Relaxed structures from a DFT study of the reaction CH4* → CH3* + H* on Rh(111) precovered with 7.9 CH3 per nm²

They can include metastable forms and reference structures, such as a clean host or a free molecule. Learned potentials proposed many of the starting structures, and made any amorphous part.

A slab (C8H24Rh64), relaxed in rev-vdW-DF2 with the first 32 atoms held:
96
Lattice="10.7803 0 0 -5.3901 9.336 0 0 0 25" pbc="T T F"
Rh 0 1.556 6
Rh 2.695 1.556 6
Rh 5.39 1.556 6
Rh 8.085 1.556 6
Rh -1.347 3.89 6
Rh 1.347 3.89 6
Rh 4.043 3.89 6
Rh 6.738 3.89 6
Rh -2.695 6.224 6
Rh 0 6.224 6
Rh 2.695 6.224 6
Rh 5.39 6.224 6
Rh -4.043 8.558 6
Rh -1.348 8.558 6
Rh 1.348 8.558 6
Rh 4.043 8.558 6
Rh 1.347 0.778 8.2
Rh 4.043 0.778 8.2
Rh 6.738 0.778 8.2
Rh 9.433 0.778 8.2
Rh 0 3.112 8.2
Rh 2.695 3.112 8.2
Rh 5.39 3.112 8.2
Rh 8.085 3.112 8.2
Rh -1.347 5.446 8.2
Rh 1.347 5.446 8.2
Rh 4.043 5.446 8.2
Rh 6.738 5.446 8.2
Rh -2.695 7.78 8.2
Rh 0 7.78 8.2
Rh 2.695 7.78 8.2
Rh 5.39 7.78 8.2
Rh 2.686 0.003 10.342
Rh 10.775 0 10.364
Rh -1.346 2.339 10.364
Rh 1.343 2.348 10.389
Rh 4.03 2.349 10.364
Rh 6.731 2.35 10.354
Rh 0.01 4.669 10.377
Rh 2.686 4.684 10.394
Rh 5.374 4.685 10.388
Rh 8.072 4.668 10.366
Rh -1.344 6.997 10.363
Rh 1.354 7 10.404
Rh 4.035 7 10.42
Rh 6.724 6.991 10.39
Rh 0.001 9.327 10.37
Rh 2.683 9.325 10.363
Rh 5.368 1.574 12.49
Rh 8.047 1.584 12.468
Rh -1.355 3.887 12.548
Rh 4.028 3.908 12.513
Rh -2.711 6.204 12.528
Rh 0.002 6.232 12.539
Rh -4.032 8.555 12.534
Rh 4.038 8.562 12.538
Rh -0.054 1.543 12.567
Rh 2.684 1.545 12.557
Rh 1.359 3.842 12.649
Rh 6.704 3.86 12.64
Rh -1.378 8.572 12.55
Rh 1.3 8.598 12.632
Rh 2.669 6.246 12.656
Rh 5.401 6.236 12.669
C -1.348 5.447 14.197
C -2.672 9.317 14.236
C 9.943 0.769 14.39
H 4.066 9.094 14.508
H -1.331 4.42 14.641
H -2.23 5.964 14.639
H -0.449 5.974 14.605
C 0.934 9.172 14.615
H 2.744 1.012 14.67
C 6.688 3.441 14.689
C 1.454 3.509 14.716
C 2.556 6.418 14.736
C 5.654 6.479 14.731
H -3.572 8.81 14.657
H -1.792 8.782 14.669
H 5.701 0.74 14.76
H 9.234 1.484 14.839
H 7.258 2.532 14.938
H 0.07 0.713 15.012
H 0.935 2.594 15.02
H 5.65 3.311 15.036
H 2.506 3.458 15.033
H 6.712 6.513 15.026
H 7.298 0.014 15.095
H 3.089 5.554 15.146
H 1.514 6.407 15.078
H 3.028 7.345 15.076
H 5.162 7.394 15.081
H 0.431 8.326 15.107
H 7.137 4.303 15.198
H 0.977 4.373 15.195
H 5.181 5.605 15.196
